Relaxed crystal structures

BaCd2P2 (P-3m1), relaxed in r2SCAN:
{"group": "P-3m1", "cell": {"a": 4.423, "c": 7.597}, "sites": [["Ba", "1a", 0, 0, 0], ["Cd", "2d", "1/3", "2/3", 0.3694], ["P", "2d", "1/3", "2/3", 0.7327]]}

MgCd2P2 (P-3m1), relaxed in r2SCAN:
{"group": "P-3m1", "cell": {"a": 4.182, "c": 6.798}, "sites": [["Mg", "1a", 0, 0, 0], ["Cd", "2d", "1/3", "2/3", 0.3636], ["P", "2d", "1/3", "2/3", 0.7809]]}

YbCd2P2 (P-3m1), relaxed in r2SCAN:
{"group": "P-3m1", "cell": {"a": 4.273, "c": 6.904}, "sites": [["Yb", "1a", 0, 0, 0], ["Cd", "2d", "1/3", "2/3", 0.3602], ["P", "2d", "1/3", "2/3", 0.7662]]}

BaHg2P2 (P-3m1), relaxed in r2SCAN:
{"group": "P-3m1", "cell": {"a": 4.433, "c": 7.604}, "sites": [["Ba", "1a", 0, 0, 0], ["Hg", "2d", "1/3", "2/3", 0.348], ["P", "2d", "1/3", "2/3", 0.7316]]}

Mg2PbP2 (P-3m1), relaxed in r2SCAN:
{"group": "P-3m1", "cell": {"a": 4.3, "c": 7.101}, "sites": [["Pb", "1a", 0, 0, 0], ["Mg", "2d", "1/3", "2/3", 0.3642], ["P", "2d", "1/3", "2/3", 0.7358]]}

Mg2SnP2 (P-3m1), relaxed in r2SCAN:
{"group": "P-3m1", "cell": {"a": 4.288, "c": 6.884}, "sites": [["Sn", "1a", 0, 0, 0], ["Mg", "2d", "1/3", "2/3", 0.36], ["P", "2d", "1/3", "2/3", 0.7441]]}

Cd2PbP2 (P-3m1), relaxed in r2SCAN:
{"group": "P-3m1", "cell": {"a": 4.35, "c": 7.212}, "sites": [["Pb", "1a", 0, 0, 0], ["Cd", "2d", "1/3", "2/3", 0.3632], ["P", "2d", "1/3", "2/3", 0.7506]]}

Mg2PbP2 (Pnma), relaxed in r2SCAN:
{"group": "Pnma", "cell": {"a": 10.394, "b": 4.215, "c": 10.974}, "sites": [["Pb", "4c", 0.3087, 0.25, 0.3033], ["Mg", "4c", 0.0319, 0.25, 0.6035], ["Mg", "4c", 0.1046, 0.25, 0.0544], ["P", "4c", 0.4988, 0.25, 0.6612], ["P", "4c", 0.3438, 0.25, 0.0523]]}

Mg2PbP2 (P63/mmc), relaxed in r2SCAN:
{"group": "P6_3/mmc", "cell": {"a": 4.255, "c": 14.611}, "sites": [["Mg", "4f", "1/3", "2/3", 0.0657], ["Pb", "2b", 0, 0, 0.25], ["P", "4f", "1/3", "2/3", 0.6156]]}
